Relaxed structures: Fd-3m ZnGa2O4(110) on Fd-3m Mg2GeO4(110)

1 cell of ZnGa2O4(110) on 1 of Mg2GeO4(110), with [1-10] along [1-10]; the film is strained by −1.2% and −1.2% in the plane and +1.0% along its normal. The learned potential PET-MAD placed the film on the substrate, for up to three pairs of terminations. DFT then relaxed up to 6 Å on each side of the interface, with the rest of the substrate held and the rest of the film rigid, and the same atoms of each slab alone.

The interface (28 Ga, 14 Ge, 28 Mg, 112 O and 14 Zn atoms), relaxed in r2SCAN+rVV10:
196
Lattice="5.813 0 0 0 8.2208 0 0 0 56" pbc="T T F"
O 2.907 1.043 7.287
Mg 2.905 7.395 7.315
O 2.904 5.51 7.376
Ge 2.905 2.056 8.669
Mg 1.589 5.014 8.69
Mg 4.221 5.012 8.688
O 1.411 7.191 8.691
O 4.403 7.188 8.69
O 1.477 3.071 8.773
O 4.332 3.071 8.775
Ge 0 8.011 9.159
Mg 5.812 3.098 10.067
O 5.811 5.191 10.095
O 2.906 0.982 10.202
O 2.906 5.163 10.247
Mg 2.905 7.173 10.199
O -0.001 1.071 10.278
Ge 5.811 6.112 11.637
O 1.418 7.195 11.612
O 4.393 7.195 11.612
Mg 1.488 1.073 11.669
Mg 4.324 1.074 11.669
O 1.438 3.105 11.662
O 4.374 3.105 11.662
Ge 2.906 4.101 11.654
O 0 1.03 13.105
O 2.907 1.026 13.105
Mg 0 3.083 13.108
O 0 5.136 13.11
O 2.907 5.14 13.11
Mg 2.907 7.193 13.108
Ge 0 0 14.561
Ge 2.907 2.055 14.561
O 1.45 3.085 14.561
O 4.362 3.085 14.561
Mg 1.453 5.138 14.561
Mg 4.36 5.138 14.561
O 1.456 7.191 14.561
O 4.357 7.191 14.561
O 0 1.03 16.017
O 2.907 1.026 16.017
Mg 0 3.083 16.014
O 0 5.136 16.011
O 2.907 5.14 16.011
Mg 2.907 7.193 16.014
Mg 1.453 1.028 17.467
Mg 4.36 1.028 17.467
O 1.45 3.081 17.467
O 4.362 3.081 17.467
Ge 2.907 4.11 17.467
Ge 0 6.166 17.467
O 1.456 7.195 17.467
O 4.357 7.195 17.467
O 0 1.03 18.918
O 2.907 1.026 18.918
Mg 0 3.083 18.921
O 0 5.136 18.923
O 2.907 5.14 18.923
Mg 2.907 7.193 18.921
Ge 0 0 20.374
Ge 2.907 2.055 20.374
O 1.45 3.085 20.374
O 4.362 3.085 20.374
Mg 1.453 5.138 20.374
Mg 4.36 5.138 20.374
O 1.456 7.191 20.374
O 4.357 7.191 20.374
O 0 1.03 21.83
O 2.907 1.026 21.83
Mg 0 3.083 21.827
O 0 5.136 21.824
O 2.907 5.14 21.824
Mg 2.907 7.193 21.827
Mg 1.454 1.026 23.281
Mg 4.36 1.026 23.281
O 1.454 3.087 23.286
O 4.359 3.087 23.286
Ge 2.907 4.114 23.279
Ge 0 6.161 23.284
O 1.455 7.187 23.288
O 4.358 7.187 23.288
O 0 1.034 24.72
O 2.907 1.04 24.723
Mg 0 3.101 24.739
O 0 5.147 24.742
O 2.907 5.108 24.75
Mg 2.907 7.182 24.763
Ge 0.001 8.191 26.146
Ge 2.907 2.07 26.173
O 1.418 3.073 26.228
O 4.396 3.073 26.228
Mg 1.458 5.141 26.222
Mg 4.356 5.141 26.222
O 1.453 7.184 26.206
O 4.362 7.184 26.206
O 0.001 0.969 27.602
O 2.907 1.107 27.598
Ga 0.001 2.863 27.729
O 0.001 4.911 27.689
O 2.907 5.231 27.708
Mg 2.907 7.378 27.729
Ga 1.466 5.115 29.143
Ga 4.349 5.115 29.143
O 1.303 3.133 29.172
O 4.512 3.132 29.173
O 1.572 7.044 29.236
O 4.243 7.044 29.236
Zn 2.907 2.05 29.291
Zn 0.001 8.135 29.302
O 0.001 5.016 30.481
O 2.908 5.139 30.486
Ga 0.001 3.073 30.677
Ga 2.908 7.127 30.66
O 2.908 0.892 30.828
O 0.001 1.102 30.826
Zn 0.001 6.097 32.131
Ga 1.454 0.985 32.159
Ga 4.361 0.985 32.159
O 1.322 2.966 32.15
O 4.493 2.966 32.15
Zn 2.908 4.1 32.15
O 1.589 7.231 32.156
O 4.226 7.231 32.155
O 2.908 0.898 33.492
O 0.001 1.082 33.493
Ga 0.001 3.046 33.631
Ga 2.908 7.155 33.633
O 0.001 5.01 33.771
O 2.908 5.191 33.771
Zn 2.907 1.997 35.117
O 1.322 3.132 35.119
O 4.492 3.132 35.119
Ga 1.454 5.1 35.118
Ga 4.361 5.099 35.119
O 1.586 7.069 35.119
O 4.23 7.068 35.118
Zn 0.001 8.204 35.119
O 0.001 5.009 36.465
O 2.907 5.192 36.466
Ga 0.001 3.045 36.606
Ga 2.908 7.156 36.604
O 2.908 0.899 36.744
O 0.001 1.081 36.744
Ga 1.455 0.989 38.092
Ga 4.36 0.99 38.091
O 1.323 2.957 38.091
O 4.493 2.958 38.091
Zn 2.908 4.093 38.092
Zn 0 6.108 38.09
O 1.585 7.242 38.092
O 4.229 7.243 38.092
O 2.908 0.898 39.438
O 0.001 1.082 39.439
Ga 0.001 3.046 39.577
Ga 2.908 7.155 39.579
O 0.001 5.01 39.717
O 2.908 5.191 39.717
Zn 2.907 1.997 41.063
O 1.322 3.132 41.065
O 4.492 3.132 41.065
Ga 1.454 5.1 41.064
Ga 4.361 5.099 41.065
O 1.586 7.069 41.064
O 4.23 7.068 41.064
Zn 0.001 8.204 41.065
O 0.001 5.009 42.411
O 2.907 5.192 42.412
Ga 2.908 7.156 42.55
Ga 0.001 3.045 42.552
O 2.908 0.899 42.69
O 0.001 1.081 42.69
Ga 1.44 0.957 44.03
Ga 4.375 0.958 44.03
O 1.348 2.957 44.012
O 4.466 2.957 44.012
Zn 2.907 4.143 44.046
Zn 0 6.191 43.974
O 1.612 7.24 44.043
O 4.202 7.241 44.043
O 2.908 0.897 45.366
O 0.001 1.112 45.396
Ga 0 3.043 45.431
O 0.001 4.983 45.526
Ga 2.908 7.205 45.678
O 2.908 5.174 45.765
Zn 2.908 2.188 46.69
O 1.379 3.228 46.936
O 4.438 3.228 46.938
Ga 1.331 5.226 46.902
Ga 4.485 5.227 46.905
O 1.509 7.048 46.969
O 4.307 7.05 46.97
Zn 0.003 0.031 47.304
Ga 0.004 2.989 48.278
O 0.003 4.873 48.32
O 0.003 1.306 48.722

The strained slab of Fd-3m ZnGa2O4(110) alone (28 Ga, 56 O and 14 Zn atoms), relaxed in r2SCAN+rVV10:
98
Lattice="5.813 0 0 0 8.2208 0 0 0 34.56" pbc="T T F"
O 0.002 1.306 6.656
O 0.002 4.874 7.049
Ga 0.002 2.989 7.093
Zn 0.002 0.044 8.084
O 1.374 3.224 8.436
O 4.443 3.224 8.436
O 1.506 7.054 8.413
O 4.31 7.054 8.413
Ga 1.331 5.231 8.464
Ga 4.486 5.231 8.464
Zn 2.909 2.195 8.685
O 2.908 5.174 9.603
Ga 2.908 7.206 9.697
O 0.002 4.986 9.84
Ga 0.002 3.045 9.939
O 2.908 0.9 10.008
O 0.001 1.109 9.978
Ga 1.441 0.959 11.343
Ga 4.375 0.959 11.342
Zn 2.908 4.14 11.323
O 1.612 7.241 11.331
O 4.204 7.241 11.331
O 1.346 2.958 11.36
O 4.47 2.959 11.359
Zn 0.001 6.186 11.392
O 2.908 0.899 12.681
O 0.001 1.083 12.681
Ga 0.001 3.047 12.819
Ga 2.908 7.156 12.821
O 0.001 5.011 12.959
O 2.908 5.192 12.959
Zn 2.907 1.998 14.306
O 1.322 3.134 14.307
O 4.492 3.133 14.307
Ga 1.454 5.102 14.307
Ga 4.362 5.101 14.307
O 1.586 7.07 14.307
O 4.23 7.069 14.307
Zn 0.001 8.205 14.307
O 0.002 5.01 15.654
O 2.907 5.193 15.654
Ga 0.001 3.046 15.794
Ga 2.908 7.157 15.792
O 2.908 0.901 15.932
O 0.001 1.082 15.932
Ga 1.455 0.99 17.28
Ga 4.36 0.991 17.279
O 1.323 2.958 17.28
O 4.493 2.959 17.28
Zn 2.908 4.095 17.28
Zn 0.001 6.109 17.279
O 1.586 7.243 17.28
O 4.229 7.244 17.28
O 2.908 0.899 18.627
O 0.001 1.083 18.627
Ga 0.001 3.047 18.765
Ga 2.908 7.156 18.767
O 0.001 5.011 18.905
O 2.908 5.192 18.905
Zn 2.907 1.998 20.251
O 1.322 3.134 20.253
O 4.492 3.133 20.253
Ga 1.454 5.102 20.252
Ga 4.362 5.101 20.253
O 1.586 7.07 20.252
O 4.23 7.069 20.252
Zn 0.001 8.205 20.253
O 0.002 5.01 21.599
O 2.907 5.193 21.6
Ga 0.001 3.046 21.74
Ga 2.908 7.157 21.738
O 2.908 0.901 21.878
O 0.001 1.082 21.878
Ga 1.44 0.958 23.219
Ga 4.375 0.959 23.218
O 1.348 2.958 23.2
O 4.466 2.958 23.2
Zn 2.907 4.144 23.234
Zn 0 6.193 23.162
O 1.612 7.241 23.232
O 4.202 7.242 23.231
O 2.908 0.898 24.554
O 0.002 1.113 24.584
Ga 0 3.044 24.619
O 0.001 4.984 24.715
Ga 2.909 7.206 24.866
O 2.909 5.175 24.953
Zn 2.908 2.189 25.878
O 1.379 3.229 26.124
O 4.438 3.229 26.126
Ga 1.331 5.227 26.091
Ga 4.486 5.228 26.093
O 1.51 7.049 26.157
O 4.307 7.051 26.158
Zn 0.003 0.032 26.492
Ga 0.004 2.99 27.467
O 0.003 4.874 27.508
O 0.003 1.308 27.91
